Relaxed crystal structures

Cs2LiGaF6 (Fm-3m), relaxed in r2SCAN:
{"group": "Fm-3m", "cell": {"a": 8.537}, "sites": [["Cs", "8c", 0.25, 0.25, 0.25], ["Li", "4a", 0, 0, 0], ["Ga", "4b", 0.5, 0.5, 0.5], ["F", "24e", 0.2745, 0, 0]]}

Na2LiGaF6 (R3), relaxed in r2SCAN:
{"group": "R3", "cell": {"a": 5.375, "c": 13.214}, "sites": [["Na", "3a", 0, 0, 0.27], ["Na", "3a", 0, 0, 0.7707], ["Li", "3a", 0, 0, 0.5075], ["Ga", "3a", 0, 0, 0.0049], ["F", "9b", 0.2423, 0.3242, 0.0836], ["F", "9b", -0.239, -0.3165, -0.0796]]}

K2LiGaF6 (P4/mmm), relaxed in r2SCAN:
{"group": "P4/mmm", "cell": {"a": 5.686, "c": 3.939}, "sites": [["K", "2e", 0, 0.5, 0.5], ["Li", "1c", 0.5, 0.5, 0], ["Ga", "1a", 0, 0, 0], ["F", "4j", 0.2311, 0.2311, 0], ["F", "1b", 0, 0, 0.5], ["F", "1d", 0.5, 0.5, 0.5]]}

Li3GaF6 (C2/m), relaxed in r2SCAN:
{"group": "C2/m", "cell": {"a": 5.056, "b": 8.571, "c": 4.893, "beta": 111.03}, "sites": [["Ga", "2a", 0, 0, 0], ["Li", "2d", 0, 0.5, 0.5], ["Li", "4h", 0, 0.1796, 0.5], ["F", "4i", 0.7854, 0, 0.2418], ["F", "8j", 0.2366, 0.1515, 0.2653]]}

NaLi2GaF6 (R3), relaxed in r2SCAN:
{"group": "R3", "cell": {"a": 5.211, "c": 13.379}, "sites": [["Na", "3a", 0, 0, 0.287], ["Li", "3a", 0, 0, 0.7986], ["Li", "3a", 0, 0, 0.5119], ["Ga", "3a", 0, 0, 0.0061], ["F", "9b", 0.2894, 0.3213, 0.0804], ["F", "9b", -0.2495, -0.3069, -0.0853]]}

Li3GaF6 (Cm), relaxed in r2SCAN:
{"group": "Cm", "cell": {"a": 5.269, "b": 8.539, "c": 4.973, "beta": 114.32}, "sites": [["Li", "2a", 0, 0, 0], ["Li", "4b", 0.0091, 0.3218, 0.8984], ["Ga", "2a", 0.5437, 0, 0.4185], ["F", "2a", 0.3286, 0, 0.6377], ["F", "2a", 0.7438, 0, 0.183], ["F", "4b", 0.2707, 0.3494, 0.6965], ["F", "4b", 0.3021, 0.1513, 0.1488]]}

Cs2LiGaF6 (R3m), relaxed in r2SCAN:
{"group": "R3m", "cell": {"a": 6.028, "c": 15.22}, "sites": [["Cs", "3a", 0, 0, 0.251], ["Cs", "3a", 0, 0, 0.7586], ["Li", "3a", 0, 0, 0.543], ["Ga", "3a", 0, 0, 0.0024], ["F", "9b", 0.1487, -0.1487, 0.072], ["F", "9b", -0.1537, 0.1537, -0.0728]]}
